Relaxed crystal structures

(H3O)UO2(HSeO3)(SeO4) (P21/c), relaxed in r2SCAN+D4:
{"group": "P2_1/c", "cell": {"a": 8.039, "b": 10.56, "c": 11.909, "beta": 121.63}, "sites": [["U", "4e", 0.1792, 0.1988, 0.2994], ["H", "4e", 0.2762, 0.6098, 0.6623], ["H", "4e", 0.3409, -0.0168, 0.0846], ["H", "4e", 0.3407, 0.6685, 0.5657], ["H", "4e", 0.5012, 0.675, 0.3662], ["Se", "4e", 0.2573, 0.5353, 0.2289], ["Se", "4e", 0.2932, 0.6318, 0.917], ["O", "4e", 0.0796, 0.6875, 0.8797], ["O", "4e", 0.0966, 0.5687, 0.2731], ["O", "4e", 0.2229, 0.1145, 0.1891], ["O", "4e", 0.1392, 0.2239, 0.9149], ["O", "4e", 0.2953, 0.0202, 0.4478], ["O", "4e", 0.2671, 0.5964, 0.5755], ["O", "4e", 0.3085, 0.1176, 0.7624], ["O", "4e", 0.3468, 0.6639, 0.8053], ["O", "4e", 0.4803, 0.5858, 0.3768], ["O", "4e", 0.4514, 0.7067, 0.0554]]}

UO2(SeO4) (P21/c), relaxed in r2SCAN+D4:
{"group": "P2_1/c", "cell": {"a": 6.875, "b": 5.467, "c": 13.316, "beta": 104.14}, "sites": [["U", "4e", 0.8358, 0.6999, 0.1469], ["Se", "4e", 0.2993, 0.9472, 0.1129], ["O", "4e", 0.927, 0.9812, 0.216], ["O", "4e", 0.7649, 0.4148, 0.0883], ["O", "4e", 0.158, 0.7044, 0.1139], ["O", "4e", 0.3316, 0.0976, 0.2224], ["O", "4e", 0.5168, 0.8577, 0.0977], ["O", "4e", 0.1954, 0.1314, 0.0183]]}

UO2(SeO3) (P21/m), relaxed in r2SCAN+D4:
{"group": "P2_1/m", "cell": {"a": 5.362, "b": 9.325, "c": 4.24, "beta": 94.61}, "sites": [["U", "2a", 0, 0, 0], ["Se", "2e", 0.3189, 0.25, 0.6136], ["O", "2e", 0.217, 0.25, -0.0133], ["O", "4f", 0.1349, 0.1051, 0.503], ["O", "4f", 0.2875, 0.9061, 0.0258]]}

UO2(SeO4) (P-1), relaxed in r2SCAN+D4:
{"group": "P-1", "cell": {"a": 5.598, "b": 7.32, "c": 6.805, "alpha": 89.07, "beta": 100.5, "gamma": 76.92}, "sites": [["U", "2i", 0.9644, 0.2533, 0.1411], ["Se", "2i", 0.1223, 0.2374, 0.6892], ["O", "2i", 0.0518, 0.0732, 0.8306], ["O", "2i", 0.0255, 0.4187, 0.8277], ["O", "2i", 0.9181, 0.2681, 0.4753], ["O", "2i", 0.4061, 0.203, 0.6682], ["O", "2i", 0.2877, 0.1897, 0.2239], ["O", "2i", 0.6412, 0.3167, 0.0589]]}

UVO3(AsO4)(SeO4) (P-1), relaxed in r2SCAN+D4:
{"group": "P-1", "cell": {"a": 6.305, "b": 7.211, "c": 10.96, "alpha": 93.44, "beta": 99.21, "gamma": 78.54}, "sites": [["U", "2i", 0.8721, 0.705, 0.152], ["Se", "2i", 0.3005, 0.971, 0.1371], ["V", "2i", 0.2494, 0.3048, 0.349], ["As", "2i", 0.7434, 0.4015, 0.3913], ["O", "2i", 0.9407, 0.8521, 0.2799], ["O", "2i", 0.7859, 0.5445, 0.0366], ["O", "2i", 0.2309, 0.7645, 0.1239], ["O", "2i", 0.2798, 0.0563, 0.2835], ["O", "2i", 0.5593, 0.9454, 0.1257], ["O", "2i", 0.1456, 0.1246, 0.0435], ["O", "2i", 0.159, 0.43, 0.2307], ["O", "2i", 0.7095, 0.5588, 0.2829], ["O", "2i", 0.9997, 0.2645, 0.4034], ["O", "2i", 0.5615, 0.2556, 0.3654], ["O", "2i", 0.7267, 0.5028, 0.5338]]}

UO2(SeO3) (C2/c), relaxed in r2SCAN+D4:
{"group": "C2/c", "cell": {"a": 37.955, "b": 6.808, "c": 7.205, "beta": 90.69}, "sites": [["U", "8f", 0.9308, 0.1462, 0.0704], ["U", "8f", 0.8077, 0.6433, 0.3384], ["Se", "8f", 0.9513, 0.6687, 0.0711], ["Se", "8f", 0.8302, 0.1833, 0.3487], ["O", "8f", 0.9364, 0.8229, 0.2418], ["O", "8f", 0.935, 0.8187, 0.8985], ["O", "8f", 0.9228, 0.4813, 0.0732], ["O", "8f", 0.9771, 0.1866, 0.07], ["O", "8f", 0.8855, 0.0949, 0.0796], ["O", "8f", 0.8082, 0.3212, 0.5106], ["O", "8f", 0.8135, 0.3197, 0.1679], ["O", "8f", 0.8065, 0.9774, 0.3384], ["O", "8f", 0.8546, 0.6404, 0.3305], ["O", "8f", 0.7615, 0.6312, 0.3378]]}

U2B2O8(SeO3) (P-1), relaxed in r2SCAN+D4:
{"group": "P-1", "cell": {"a": 20.751, "b": 10.73, "c": 4.21, "alpha": 78.61, "beta": 90.58, "gamma": 89.59}, "sites": [["U", "2i", 0.8761, -0.01, 1.0162], ["U", "2i", 0.8751, 0.5447, 0.2355], ["U", "2i", 0.6229, 0.9914, 0.0084], ["U", "2i", 0.6209, 0.5445, 0.2297], ["Se", "2i", 0.9583, 0.7637, 0.7106], ["Se", "2i", 0.704, 0.7651, 0.7076], ["B", "2i", 0.8288, 0.2051, 0.3156], ["B", "2i", 0.8298, 0.3272, 0.7546], ["B", "2i", 0.5763, 0.2079, 0.3075], ["B", "2i", 0.5753, 0.3296, 0.746], ["O", "2i", 0.9345, 0.7629, 0.0992], ["O", "2i", 0.9153, 0.8995, 0.5557], ["O", "2i", 0.9064, 0.6436, 0.6774], ["O", "2i", 0.9454, 0.0875, 0.9724], ["O", "2i", 0.9484, 0.457, 0.2776], ["O", "2i", 0.8056, 0.8988, 0.0585], ["O", "2i", 0.8014, 0.6286, 0.1927], ["O", "2i", 0.8414, 0.0884, 0.4798], ["O", "2i", 0.8436, 0.4425, 0.8024], ["O", "2i", 0.8237, 0.2165, 0.9823], ["O", "2i", 0.8258, 0.3161, 0.4321], ["O", "2i", 0.6779, 0.7658, 0.0914], ["O", "2i", 0.6602, 0.8984, 0.5472], ["O", "2i", 0.6553, 0.6404, 0.6739], ["O", "2i", 0.6949, 0.0805, -0.036], ["O", "2i", 0.6936, 0.455, 0.276], ["O", "2i", 0.551, 0.9044, 0.0523], ["O", "2i", 0.546, 0.6258, 0.1883], ["O", "2i", 0.5893, 0.0919, 0.4736], ["O", "2i", 0.5906, 0.4448, 0.7923], ["O", "2i", 0.5739, 0.2185, -0.0258], ["O", "2i", 0.5694, 0.3191, 0.4228]]}

U2V2O9(SeO4)2 (P-1), relaxed in r2SCAN+rVV10:
{"group": "P-1", "cell": {"a": 7.051, "b": 5.306, "c": 18.579, "alpha": 90.99, "beta": 83.97, "gamma": 95.98}, "sites": [["U", "2i", 0.5331, 0.6931, 0.2501], ["U", "2i", 0.751, 0.2142, 0.3889], ["Se", "2i", 0.04, 0.9175, 0.2234], ["Se", "2i", 0.2787, 0.4323, 0.4261], ["V", "2i", 0.613, 0.0668, 0.0673], ["V", "2i", 0.1185, 0.1386, 0.0534], ["O", "2i", 0.6075, 0.9956, 0.2926], ["O", "2i", 0.4656, 0.3827, 0.2211], ["O", "2i", 0.8612, 0.7144, 0.2038], ["O", "2i", -0.0024, 0.0875, 0.296], ["O", "2i", 0.2229, 0.7596, 0.2285], ["O", "2i", 0.0938, 0.1253, 0.1556], ["O", "2i", 0.7311, 0.4967, 0.3375], ["O", "2i", 0.7517, 0.9255, 0.4335], ["O", "2i", 0.4111, 0.1949, 0.4149], ["O", "2i", 0.341, 0.6368, 0.3606], ["O", "2i", 0.0521, 0.3295, 0.4268], ["O", "2i", 0.3091, 0.5796, 0.5028], ["O", "2i", 0.5608, 0.9019, 0.145], ["O", "2i", 0.6477, 0.359, 0.0845], ["O", "2i", 0.6431, 0.9696, 0.9616], ["O", "2i", 0.1311, 0.4333, 0.0466], ["O", "2i", 0.1267, 1.0195, 0.9526]]}

U4V2O13(SeO4)4 (P-1), relaxed in r2SCAN+D4:
{"group": "P-1", "cell": {"a": 7.004, "b": 5.417, "c": 31.559, "alpha": 89.58, "beta": 92.47, "gamma": 92.1}, "sites": [["U", "2i", 0.6486, 0.7209, 0.1488], ["U", "2i", 0.911, 0.2195, 0.2316], ["U", "2i", 0.4738, 0.8013, 0.3565], ["U", "2i", 0.7306, 0.304, 0.4398], ["Se", "2i", 0.1335, 0.9394, 0.1321], ["Se", "2i", 0.4423, 0.4474, 0.2497], ["Se", "2i", 0.9438, 0.5697, 0.3392], ["Se", "2i", 0.2477, 0.0623, 0.4541], ["V", "2i", 0.6367, 0.0764, 0.0393], ["V", "2i", 0.1362, 0.1336, 0.031], ["O", "2i", 0.7247, 1.0055, 0.1766], ["O", "2i", 0.5945, 0.4259, 0.128], ["O", "2i", 0.9608, 0.7302, 0.1245], ["O", "2i", 0.1172, 0.1047, 0.1746], ["O", "2i", 0.3316, 0.7953, 0.132], ["O", "2i", 0.1355, 0.1379, 0.0914], ["O", "2i", 0.8606, 0.502, 0.2026], ["O", "2i", 0.9469, 0.9322, 0.2562], ["O", "2i", 0.582, 0.2117, 0.2464], ["O", "2i", 0.4658, 0.6308, 0.2088], ["O", "2i", 0.2203, 0.3456, 0.2514], ["O", "2i", 0.499, 0.6074, 0.2924], ["O", "2i", 0.6372, 0.9393, 0.0876], ["O", "2i", 0.6544, 0.3648, 0.0448], ["O", "2i", 0.629, 0.9858, 0.976], ["O", "2i", 0.1429, 0.4201, 0.0254], ["O", "2i", 0.1088, 0.0128, 0.9727], ["O", "2i", 0.6577, 0.0182, 0.4127], ["O", "2i", 0.7881, 0.5934, 0.4627], ["O", "2i", 0.4015, 0.2991, 0.4562], ["O", "2i", 0.2609, 0.9123, 0.4094], ["O", "2i", 0.0314, 0.1607, 0.4576], ["O", "2i", 0.2941, 0.8702, 0.4931], ["O", "2i", 0.5323, 0.5214, 0.3857], ["O", "2i", 0.4377, 0.0864, 0.331], ["O", "2i", 0.805, 0.8073, 0.3415], ["O", "2i", 0.9235, 0.3988, 0.3821], ["O", "2i", 0.166, 0.6652, 0.3354], ["O", "2i", 0.884, 0.3987, 0.2978]]}

U3V2O11(SeO4)3 (C2), relaxed in r2SCAN+rVV10:
{"group": "C2", "cell": {"a": 50.163, "b": 5.382, "c": 6.961, "beta": 89.75}, "sites": [["U", "4c", 0.095, 0.7225, 0.3898], ["U", "4c", 0.1474, 0.2209, 0.1519], ["U", "4c", 0.2235, 0.8202, 0.6191], ["Se", "4c", 0.0846, 0.9629, 0.9109], ["Se", "4c", 0.1571, 0.4528, 0.6294], ["Se", "4c", 0.2143, 0.5778, 0.1395], ["V", "4c", 0.0255, 0.0612, 0.3611], ["V", "4c", 0.0233, -0.0952, 0.8588], ["O", "4c", 0.1135, 0.0046, 0.3266], ["O", "4c", 0.0804, 0.4332, 0.4402], ["O", "4c", 0.0857, 0.7203, 0.0526], ["O", "4c", 0.1068, 0.174, 0.9584], ["O", "4c", 0.0866, 0.8797, 0.6878], ["O", "4c", 0.054, 0.0917, 0.9293], ["O", "4c", 0.1312, 0.5112, 0.2156], ["O", "4c", 0.1608, 0.9274, 0.0962], ["O", "4c", 0.1571, 0.2115, 0.4839], ["O", "4c", 0.1297, 0.6148, 0.6105], ["O", "4c", 0.1594, 0.3519, 0.8504], ["O", "4c", 0.1823, 0.6346, 0.5791], ["O", "4c", 0.056, 0.9245, 0.3668], ["O", "4c", 0.2416, 0.5364, 0.5584], ["O", "4c", 0.2083, 0.1091, 0.6622], ["O", "4c", 0.2139, 0.8197, 0.2843], ["O", "4c", 0.2426, 0.426, 0.16], ["O", "4c", 0.2109, 0.6716, 0.9179], ["O", "4c", 0.19, 0.3863, 0.1921], ["O", "4c", 0.0294, 0.3449, 0.3136], ["O", "4c", 0.0332, 0.6343, 0.8191], ["O", "4c", 0.9832, 0.042, 0.3721], ["O", "4c", 0.9854, -0.0933, 0.8706]]}

UV2O7(SeO3) (P-1), relaxed in r2SCAN+rVV10:
{"group": "P-1", "cell": {"a": 6.158, "b": 7.207, "c": 9.708, "alpha": 100.51, "beta": 77.77, "gamma": 90.21}, "sites": [["U", "2i", 0.0554, 0.2751, 0.1026], ["Se", "2i", 0.9875, 0.1946, 0.7708], ["V", "2i", 0.6758, 0.6372, 0.5567], ["V", "2i", 0.6682, 0.1417, 0.541], ["O", "2i", 0.9299, 0.0534, 0.8958], ["O", "2i", 0.928, 0.3958, 0.8959], ["O", "2i", 0.7359, 0.1778, 0.7165], ["O", "2i", 0.3126, 0.2453, 0.9778], ["O", "2i", 0.7845, 0.3026, 0.2135], ["O", "2i", 0.7572, 0.6777, 0.7143], ["O", "2i", 0.8931, 0.6105, 0.4311], ["O", "2i", 0.8932, 0.1092, 0.4247], ["O", "2i", 0.4233, 0.6133, 0.4457], ["O", "2i", 0.4252, 0.1081, 0.4429]]}

Hg(UO2)2(SeO4)3 (P-1), relaxed in r2SCAN+rVV10:
{"group": "P-1", "cell": {"a": 6.856, "b": 5.414, "c": 18.208, "alpha": 84.41, "beta": 79.95, "gamma": 87.56}, "sites": [["U", "2i", 0.6318, 0.2708, 0.2437], ["U", "2i", 0.7874, 0.7183, 0.3974], ["Hg", "2i", 0.1591, 0.7639, 0.0441], ["Se", "2i", 0.1108, 0.5175, 0.2261], ["Se", "2i", 0.2933, 0.9736, 0.4161], ["Se", "2i", 0.668, 0.7099, 0.0581], ["O", "2i", 0.6617, 0.5342, 0.2955], ["O", "2i", 0.6202, -0.0032, 0.2008], ["O", "2i", 0.9783, 0.2764, 0.217], ["O", "2i", 0.0642, 0.5923, 0.313], ["O", "2i", 0.3457, 0.4365, 0.2045], ["O", "2i", 0.0561, 0.7573, 0.1713], ["O", "2i", 0.7534, 0.0152, 0.3436], ["O", "2i", 0.8086, 0.4188, 0.4427], ["O", "2i", 0.4406, 0.725, 0.419], ["O", "2i", 0.3523, 0.1374, 0.3351], ["O", "2i", 0.0642, 0.8864, 0.4273], ["O", "2i", 0.3165, 0.1458, 0.483], ["O", "2i", 0.7215, 0.4801, 0.1179], ["O", "2i", 0.7019, 0.6097, 0.9734], ["O", "2i", 0.8405, -0.0741, 0.0529], ["O", "2i", 0.4554, 0.8526, 0.0787]]}

U2V2O9(SeO4)2 (P-1), relaxed in r2SCAN+rVV10:
{"group": "P-1", "cell": {"a": 7.068, "b": 5.347, "c": 18.889, "alpha": 88.54, "beta": 83.73, "gamma": 92.69}, "sites": [["U", "2i", 0.5535, 0.7345, 0.2553], ["U", "2i", 0.7606, 0.2245, 0.3935], ["Se", "2i", 0.0494, 0.9647, 0.2283], ["Se", "2i", 0.2813, 0.4379, 0.4258], ["V", "2i", 0.6044, 0.0835, 0.0664], ["V", "2i", 0.1022, 0.9352, 0.0621], ["O", "2i", 0.6122, 0.0209, 0.301], ["O", "2i", 0.5083, 0.4397, 0.22], ["O", "2i", 0.8867, 0.7376, 0.2261], ["O", "2i", 0.9975, 0.1675, 0.2892], ["O", "2i", 0.2527, 0.8445, 0.2357], ["O", "2i", 0.0767, 0.1154, 0.1481], ["O", "2i", 0.7203, 0.515, 0.3476], ["O", "2i", 0.7863, 0.928, 0.4326], ["O", "2i", 0.4231, 0.2021, 0.4221], ["O", "2i", 0.3358, 0.6316, 0.3575], ["O", "2i", 0.0604, 0.3322, 0.4267], ["O", "2i", 0.3017, 0.5943, 0.4982], ["O", "2i", 0.5962, 0.9392, 0.1479], ["O", "2i", 0.5911, 0.3742, 0.0756], ["O", "2i", 0.0643, 0.6542, 0.0866], ["O", "2i", 0.6419, 0.0133, 0.9586], ["O", "2i", 0.1258, -0.0643, 0.9596]]}

U3V2O11(SeO4)3 (C2), relaxed in r2SCAN+D4:
{"group": "C2", "cell": {"a": 50.265, "b": 5.459, "c": 6.983, "beta": 89.81}, "sites": [["U", "4c", 0.0952, 0.7243, 0.3892], ["U", "4c", 0.1469, 0.2225, 0.1496], ["U", "4c", 0.2238, 0.811, 0.6198], ["Se", "4c", 0.0845, 0.9602, 0.9103], ["Se", "4c", 0.1572, 0.4501, 0.6269], ["Se", "4c", 0.2141, 0.5729, 0.1404], ["V", "4c", 0.0256, 0.0546, 0.3619], ["V", "4c", 0.0231, 0.9015, 0.8587], ["O", "4c", 0.1133, 0.0033, 0.3262], ["O", "4c", 0.0807, 0.4386, 0.4386], ["O", "4c", 0.0856, 0.7233, 0.0535], ["O", "4c", 0.1063, 0.171, 0.9588], ["O", "4c", 0.0871, 0.8747, 0.6891], ["O", "4c", 0.0539, 0.0858, 0.925], ["O", "4c", 0.1308, 0.5091, 0.2113], ["O", "4c", 0.1604, 0.9334, 0.096], ["O", "4c", 0.1568, 0.2142, 0.4804], ["O", "4c", 0.1305, 0.618, 0.604], ["O", "4c", 0.1585, 0.3479, 0.8467], ["O", "4c", 0.1831, 0.6218, 0.5823], ["O", "4c", 0.0559, 0.9198, 0.3691], ["O", "4c", 0.2419, 0.5315, 0.5604], ["O", "4c", 0.2083, 0.0945, 0.6615], ["O", "4c", 0.2138, 0.8093, 0.2865], ["O", "4c", 0.2419, 0.4181, 0.1638], ["O", "4c", 0.2115, 0.6693, 0.9202], ["O", "4c", 0.1893, 0.3884, 0.1872], ["O", "4c", 0.0295, 0.3343, 0.3167], ["O", "4c", 0.033, 0.6344, 0.8206], ["O", "4c", 0.9834, 0.0343, 0.3722], ["O", "4c", 0.9854, 0.906, 0.8711]]}
